Computed properties of V6NiGa (Pm-3)

V6NiGa was modelled from Mo6PtGa (Pm-3; itself a constructed crystal) by replacing Pt by Ni, then replacing Mo by V.

r2SCAN: meta-GGA DFT (VASP), gave the structure
PBEsol: plane-wave DFT (VASP), relaxed for itself
SevenNet-0: machine-learned potential, relaxed for itself

Computing times, on virtual CPUs of a shared Intel Xeon server
Method | k-points | One run
r2SCAN (VASP) | 8×8×8 | not given
PBEsol (VASP) | 8×8×8 | not given
SevenNet-0 | n/a | under 1 s on 1 CPU
PBEsol+DMFT (w2dynamics) | 10×10×10 | 9.7 min on 8 CPUs
One run is the wall time to compute the 8-atom cell from scratch, at fixed geometry with those k-points, plus any analysis of its bands, orbitals and charges, which differs between methods. DMFT's k-points and times are for primitive cells, which can have fewer atoms, and one run covers its bands and all the iterations of its loop.

r2SCAN tends to overstate a metal's moments. Optical values are for the mean permittivity over polarisations, from direct transitions, broadened by 0.1 eV or more, and lack excitons, local fields and phonons. They have a k-mesh of their own (12×12×12), which can leave them a few per cent off. Free electrons have Gaussian fillings of 0.2 eV here, and an assumed damping of 0.1 eV. In tests on known metals, the reflectance of orange or red light was typically 5 points off, but up to 30 in coloured ones such as copper and gold. In tests on known crystals, the index and extinction at 193 nm were typically 0.1 off, and at times 0.6. The density of states is a broadened average over interpolated bands, and can be 20% or more from the value at the Fermi level itself. The spins were started parallel, and another order may lie lower.

The crystal is cubic, Pm-3 (No. 200), with a = 4.701 Å. Its sites are Ga 1b (1/2, 1/2, 1/2); V 6f (0, 1/2, 0.244); Ni 1a (0, 0, 0).

At 0 K, SevenNet-0 finds no imaginary vibration in a supercell of 64 atoms.

Property | Method and value
Formation energy (eV/atom) | r2SCAN gives −0.185, PBEsol gives −0.177, SevenNet-0 gives −0.168
Spin moment per atom (μB) | r2SCAN gives 0.34, PBEsol gives 0.14
Volume per atom (Å³) | r2SCAN gives 12.99, PBEsol gives 12.70, SevenNet-0 gives 13.36
Reflectance at 589 nm (%) | r2SCAN gives 66.8, PBEsol gives 65.7
Refractive index at 589 nm | r2SCAN gives 3.13, PBEsol gives 3.21
Extinction coefficient at 193 nm | r2SCAN gives 2.35, PBEsol gives 2.30
Bulk modulus (GPa) | SevenNet-0 gives 164
Density of states at E_F (states/eV per atom) | r2SCAN gives 1.12, PBEsol gives 1.64

It has no band gap in r2SCAN, and the states at the Fermi level are mainly V d. Dynamical mean-field theory (PBEsol+DMFT in w2dynamics; U = 8.5 eV and J = 0.93 eV on Ni d; U = 4.9 eV and J = 0.64 eV on V d) describes the paramagnet at 600 K. Such results depend on U and J. The paramagnet is a Fermi liquid. It has a mass enhancement of 1.4 and no large unscreened d moment.